Relaxed structures: P42/nmc ZrO2(100) on P63mc MgTe(11-20)

6 cells of ZrO2(100) on 2 of MgTe(11-20), with [010] along [0001]; the film is strained by +3.4% and +1.1% in the plane and −1.7% along its normal. The learned potential PET-MAD placed the film on the substrate, for up to three pairs of terminations. DFT then relaxed up to 6 Å on each side of the interface, with the rest of the substrate held and the rest of the film rigid, and the same atoms of each slab alone.

The interface (32 Mg, 132 O, 32 Te and 66 Zr atoms), relaxed in r2SCAN+rVV10:
262
Lattice="7.4361 0 0 0 15.7768 0 0 0 50.4" pbc="T T F"
Te 4.574 1.471 7.305
Te 0.86 6.428 7.309
Te 4.574 9.36 7.305
Te 0.86 14.316 7.309
Mg 7.114 0.871 8.027
Mg 3.399 7.025 8.028
Mg 7.114 8.76 8.027
Mg 3.399 14.914 8.028
Mg 3.771 2.609 9.691
Mg 0.056 5.284 9.689
Mg 3.771 10.497 9.691
Mg 0.056 13.173 9.689
Te 0.951 2.617 9.762
Te 4.671 5.275 9.759
Te 0.951 10.505 9.762
Te 4.671 13.163 9.759
Mg 0.02 1.315 12.038
Te 4.665 1.315 12.038
Te 0.947 6.574 12.038
Mg 3.738 6.574 12.038
Mg 0.02 9.203 12.038
Te 4.665 9.203 12.038
Te 0.947 14.462 12.038
Mg 3.738 14.462 12.038
Te 0.947 2.63 14.316
Mg 3.738 2.63 14.316
Mg 0.02 5.259 14.316
Te 4.665 5.259 14.316
Te 0.947 10.518 14.316
Mg 3.738 10.518 14.316
Mg 0.02 13.147 14.316
Te 4.665 13.147 14.316
Mg 0.02 1.315 16.593
Te 4.665 1.315 16.593
Te 0.947 6.574 16.593
Mg 3.738 6.574 16.593
Mg 0.02 9.203 16.593
Te 4.665 9.203 16.593
Te 0.947 14.462 16.593
Mg 3.738 14.462 16.593
Te 1.071 2.714 18.723
Te 4.789 5.105 18.71
Te 0.987 10.505 18.823
Mg 3.774 10.61 18.84
Te 4.673 13.243 18.845
Mg 0.034 13.125 18.93
Mg 3.858 2.481 19.035
Mg 0.139 5.352 19.008
Mg 7.353 1.138 20.634
Mg 3.684 6.646 20.674
Te 4.806 9.116 20.959
Mg 0.155 9.069 21.077
Mg 3.691 14.566 21.129
Te 0.924 14.453 21.261
Te 1.078 6.467 21.433
Te 4.769 1.348 21.51
Te 1.319 2.376 22.714
Te 4.91 12.697 22.729
Te 5.091 5.605 22.849
Te 1.116 10.835 22.931
Mg 3.675 10.176 23.252
Mg 6.757 14.444 23.667
Mg 3.157 4.029 23.811
Mg 6.985 4.008 23.939
O 6.559 0.003 25.109
O 3.917 10.281 25.177
O 3.417 2.65 25.259
O 2.692 5.119 25.347
O 7.034 13.285 25.285
O 6.816 2.628 25.404
O 7.127 5.296 25.423
O 7.033 7.864 25.411
Zr 1.635 1.549 25.489
Zr 5.257 6.88 25.519
O 3.306 7.676 25.523
Zr 1.198 12.04 25.51
O 3.182 0.137 25.575
Zr 5.123 1.442 25.623
Zr 5.083 11.99 25.594
O 3.106 12.875 25.628
Zr 1.402 6.732 25.697
O 6.845 10.795 25.727
O 1.064 0.392 27.044
O 1.434 2.98 27.022
O 5.012 5.587 27.018
Zr 3.362 9.365 26.986
O 1.596 10.804 27.044
Zr 6.906 14.7 26.981
Zr 6.961 4.043 27.091
Zr 3.227 4.119 27.081
Zr 7.041 9.327 27.059
O 5.112 13.529 27.115
Zr 3.158 14.431 27.06
O 5.053 2.981 27.224
O 1.425 8.225 27.204
O 5.203 8.269 27.191
O 1.258 13.531 27.247
O 5.207 0.349 27.267
O 4.885 10.877 27.345
O 1.312 5.578 27.369
Zr 1.352 1.314 28.947
O 6.977 2.37 28.913
O 3.309 4.998 28.923
O 6.73 4.952 28.91
O 7.056 10.246 28.89
Zr 1.399 11.856 28.936
O 3.232 12.891 28.93
O 3.096 15.509 28.861
O 6.995 15.496 28.948
Zr 5.087 1.459 28.998
O 3.193 2.345 28.954
Zr 5.132 6.623 28.958
Zr 1.444 6.757 29.032
O 3.291 7.606 28.972
O 6.97 7.584 29.014
O 3.08 10.196 28.951
Zr 5.112 11.964 29.013
O 6.946 12.826 29.033
O 1.363 0.329 30.692
O 5.081 0.329 30.692
O 1.363 2.973 30.693
O 5.081 2.973 30.693
Zr 3.223 3.949 30.692
Zr 6.941 3.949 30.692
O 1.363 5.588 30.692
O 5.081 5.588 30.692
O 1.363 8.232 30.693
O 5.081 8.232 30.693
Zr 3.223 9.208 30.692
Zr 6.941 9.208 30.692
O 1.363 10.847 30.692
O 5.081 10.847 30.692
O 1.363 13.491 30.693
O 5.081 13.491 30.693
Zr 3.223 14.467 30.692
Zr 6.941 14.467 30.692
Zr 1.362 1.367 32.461
Zr 5.08 1.367 32.461
O 3.223 2.342 32.458
O 6.941 2.342 32.458
O 3.222 4.986 32.459
O 6.94 4.986 32.459
Zr 1.362 6.625 32.461
Zr 5.08 6.625 32.461
O 3.223 7.601 32.458
O 6.941 7.601 32.458
O 3.222 10.245 32.459
O 6.94 10.245 32.459
Zr 1.362 11.884 32.461
Zr 5.08 11.884 32.461
O 3.223 12.86 32.458
O 6.941 12.86 32.458
O 3.222 15.504 32.459
O 6.94 15.504 32.459
O 1.363 0.329 34.227
O 5.081 0.329 34.227
O 1.363 2.973 34.227
O 5.081 2.973 34.227
Zr 3.223 3.949 34.226
Zr 6.941 3.949 34.226
O 1.363 5.588 34.227
O 5.081 5.588 34.227
O 1.363 8.232 34.227
O 5.081 8.232 34.227
Zr 3.223 9.208 34.226
Zr 6.941 9.208 34.226
O 1.363 10.847 34.227
O 5.081 10.847 34.227
O 1.363 13.491 34.227
O 5.081 13.491 34.227
Zr 3.223 14.467 34.226
Zr 6.941 14.467 34.226
Zr 1.362 1.367 35.995
Zr 5.08 1.367 35.995
O 3.223 2.342 35.992
O 6.941 2.342 35.992
O 3.222 4.986 35.993
O 6.94 4.986 35.993
Zr 1.362 6.625 35.995
Zr 5.08 6.625 35.995
O 3.223 7.601 35.992
O 6.941 7.601 35.992
O 3.222 10.245 35.993
O 6.94 10.245 35.993
Zr 1.362 11.884 35.995
Zr 5.08 11.884 35.995
O 3.223 12.86 35.992
O 6.941 12.86 35.992
O 3.222 15.504 35.993
O 6.94 15.504 35.993
O 1.363 0.329 37.761
O 5.081 0.329 37.761
O 1.363 2.973 37.762
O 5.081 2.973 37.762
Zr 3.223 3.949 37.761
Zr 6.941 3.949 37.761
O 1.363 5.588 37.761
O 5.081 5.588 37.761
O 1.363 8.232 37.762
O 5.081 8.232 37.762
Zr 3.223 9.208 37.761
Zr 6.941 9.208 37.761
O 1.363 10.847 37.761
O 5.081 10.847 37.761
O 1.363 13.491 37.762
O 5.081 13.491 37.762
Zr 3.223 14.467 37.761
Zr 6.941 14.467 37.761
Zr 1.35 1.434 39.413
Zr 5.068 1.434 39.413
O 3.216 2.314 39.388
O 6.934 2.314 39.388
Zr 1.35 6.693 39.413
Zr 5.068 6.693 39.413
O 3.216 7.573 39.388
O 6.934 7.573 39.388
Zr 1.35 11.952 39.413
Zr 5.068 11.952 39.413
O 3.216 12.832 39.388
O 6.934 12.832 39.388
O 3.236 4.971 39.566
O 6.955 4.971 39.566
O 3.236 10.23 39.566
O 6.955 10.23 39.566
O 3.236 15.489 39.566
O 6.955 15.489 39.566
O 1.372 0.524 41.307
O 5.09 0.524 41.307
O 1.362 3.208 41.333
O 5.08 3.208 41.333
O 1.372 5.783 41.307
O 5.09 5.783 41.307
O 1.362 8.467 41.333
O 5.08 8.467 41.333
O 1.372 11.042 41.307
O 5.09 11.042 41.307
O 1.362 13.726 41.333
O 5.08 13.726 41.333
Zr 3.226 4.402 41.596
Zr 6.944 4.402 41.596
Zr 3.226 9.66 41.596
Zr 6.944 9.66 41.596
Zr 3.226 14.919 41.596
Zr 6.944 14.919 41.596
Zr 1.358 1.831 42.818
Zr 5.076 1.831 42.818
Zr 1.358 7.09 42.818
Zr 5.076 7.09 42.818
Zr 1.358 12.349 42.818
Zr 5.076 12.349 42.818
O 3.234 0.489 43.099
O 6.952 0.489 43.099
O 3.221 2.933 43.136
O 6.94 2.933 43.136
O 3.234 5.748 43.099
O 6.952 5.748 43.099
O 3.221 8.192 43.136
O 6.94 8.192 43.136
O 3.234 11.007 43.099
O 6.952 11.007 43.099
O 3.221 13.451 43.136
O 6.94 13.451 43.136

The strained slab of P42/nmc ZrO2(100) alone (132 O and 66 Zr atoms), relaxed in r2SCAN+rVV10:
198
Lattice="7.4361 0 0 0 15.7768 0 0 0 32" pbc="T T F"
O 2.706 0.016 7.148
O 6.901 0.389 7.124
O 6.972 2.866 7.104
O 2.794 5.267 7.139
O 7.005 5.644 7.127
O 7.095 8.123 7.095
O 3.751 10.513 7.14
O 6.973 10.908 7.114
O 6.82 13.388 7.098
O 3.302 2.542 7.212
O 3.403 7.781 7.214
O 3.091 13.037 7.219
Zr 1.346 1.555 7.45
Zr 5.237 1.804 7.403
Zr 1.461 6.824 7.441
Zr 5.354 7.06 7.401
Zr 1.139 12.338 7.394
Zr 5.053 12.075 7.454
Zr 3.195 4.163 8.728
Zr 6.982 4.308 8.678
Zr 3.389 9.41 8.741
Zr 7.124 9.573 8.663
Zr 3.087 14.674 8.742
Zr 6.778 14.832 8.675
O 4.969 0.44 8.842
O 5.054 5.704 8.833
O 1.47 10.97 8.823
O 1.366 3.067 8.935
O 5.164 3.119 8.939
O 1.491 8.342 8.902
O 4.984 13.6 8.917
O 5.289 8.372 8.951
O 1.183 13.633 8.954
O 1.157 0.426 9.073
O 1.252 5.687 9.07
O 5.292 10.952 9.08
O 6.76 4.888 10.667
O 3.224 5.016 10.672
O 7.223 10.129 10.659
O 3.267 10.281 10.67
O 6.684 15.398 10.666
O 3.18 15.538 10.671
Zr 5.136 1.384 10.781
Zr 1.461 1.464 10.819
O 3.271 2.386 10.761
Zr 5.16 6.621 10.771
Zr 1.48 6.733 10.826
O 3.304 7.645 10.754
Zr 1.297 11.884 10.773
Zr 4.968 11.995 10.82
O 3.152 12.91 10.754
O 6.972 2.243 10.868
O 6.989 7.498 10.873
O 6.906 12.751 10.877
O 1.367 0.326 12.472
O 5.086 0.326 12.472
O 1.367 2.969 12.473
O 5.085 2.969 12.473
Zr 3.227 3.945 12.472
Zr 6.945 3.945 12.472
O 1.367 5.585 12.472
O 5.086 5.585 12.472
O 1.367 8.228 12.473
O 5.085 8.228 12.473
Zr 3.227 9.204 12.472
Zr 6.945 9.204 12.472
O 1.367 10.844 12.472
O 5.086 10.844 12.472
O 1.367 13.487 12.473
O 5.085 13.487 12.473
Zr 3.227 14.463 12.472
Zr 6.945 14.463 12.472
Zr 1.367 1.363 14.24
Zr 5.085 1.363 14.24
O 3.227 2.339 14.238
O 6.945 2.339 14.238
O 3.226 4.983 14.239
O 6.944 4.983 14.239
Zr 1.367 6.622 14.24
Zr 5.085 6.622 14.24
O 3.227 7.598 14.238
O 6.945 7.598 14.238
O 3.226 10.242 14.239
O 6.944 10.242 14.239
Zr 1.367 11.881 14.24
Zr 5.085 11.881 14.24
O 3.227 12.857 14.238
O 6.945 12.857 14.238
O 3.226 15.501 14.239
O 6.944 15.501 14.239
O 1.367 0.326 16.007
O 5.086 0.326 16.007
O 1.367 2.969 16.007
O 5.085 2.969 16.007
Zr 3.227 3.945 16.006
Zr 6.945 3.945 16.006
O 1.367 5.585 16.007
O 5.086 5.585 16.007
O 1.367 8.228 16.007
O 5.085 8.228 16.007
Zr 3.227 9.204 16.006
Zr 6.945 9.204 16.006
O 1.367 10.844 16.007
O 5.086 10.844 16.007
O 1.367 13.487 16.007
O 5.085 13.487 16.007
Zr 3.227 14.463 16.006
Zr 6.945 14.463 16.006
Zr 1.367 1.363 17.775
Zr 5.085 1.363 17.775
O 3.227 2.339 17.772
O 6.945 2.339 17.772
O 3.226 4.983 17.773
O 6.944 4.983 17.773
Zr 1.367 6.622 17.775
Zr 5.085 6.622 17.775
O 3.227 7.598 17.772
O 6.945 7.598 17.772
O 3.226 10.242 17.773
O 6.944 10.242 17.773
Zr 1.367 11.881 17.775
Zr 5.085 11.881 17.775
O 3.227 12.857 17.772
O 6.945 12.857 17.772
O 3.226 15.501 17.773
O 6.944 15.501 17.773
O 1.367 0.326 19.541
O 5.086 0.326 19.541
O 1.367 2.969 19.541
O 5.085 2.969 19.541
Zr 3.227 3.945 19.54
Zr 6.945 3.945 19.54
O 1.367 5.585 19.541
O 5.086 5.585 19.541
O 1.367 8.228 19.541
O 5.085 8.228 19.541
Zr 3.227 9.204 19.54
Zr 6.945 9.204 19.54
O 1.367 10.844 19.541
O 5.086 10.844 19.541
O 1.367 13.487 19.541
O 5.085 13.487 19.541
Zr 3.227 14.463 19.54
Zr 6.945 14.463 19.54
Zr 1.354 1.43 21.192
Zr 5.072 1.43 21.192
O 3.22 2.31 21.167
O 6.938 2.31 21.167
Zr 1.354 6.689 21.192
Zr 5.072 6.689 21.192
O 3.22 7.569 21.167
O 6.938 7.569 21.167
Zr 1.354 11.948 21.192
Zr 5.072 11.948 21.192
O 3.22 12.828 21.167
O 6.938 12.828 21.167
O 3.241 4.968 21.346
O 6.959 4.968 21.346
O 3.241 10.227 21.346
O 6.959 10.227 21.346
O 3.241 15.486 21.346
O 6.959 15.486 21.346
O 1.377 0.521 23.087
O 5.095 0.521 23.087
O 1.366 3.204 23.112
O 5.085 3.204 23.112
O 1.377 5.78 23.087
O 5.095 5.78 23.087
O 1.366 8.463 23.112
O 5.085 8.463 23.112
O 1.377 11.039 23.087
O 5.095 11.039 23.087
O 1.366 13.722 23.112
O 5.085 13.722 23.112
Zr 3.231 4.398 23.376
Zr 6.949 4.398 23.376
Zr 3.231 9.657 23.376
Zr 6.949 9.657 23.376
Zr 3.231 14.916 23.376
Zr 6.949 14.916 23.376
Zr 1.362 1.828 24.597
Zr 5.08 1.828 24.597
Zr 1.362 7.087 24.597
Zr 5.08 7.087 24.597
Zr 1.362 12.346 24.597
Zr 5.08 12.346 24.597
O 3.238 0.486 24.879
O 6.956 0.486 24.879
O 3.226 2.929 24.916
O 6.944 2.929 24.916
O 3.238 5.745 24.879
O 6.956 5.745 24.879
O 3.226 8.188 24.916
O 6.944 8.188 24.916
O 3.238 11.004 24.879
O 6.956 11.004 24.879
O 3.226 13.447 24.916
O 6.944 13.447 24.916
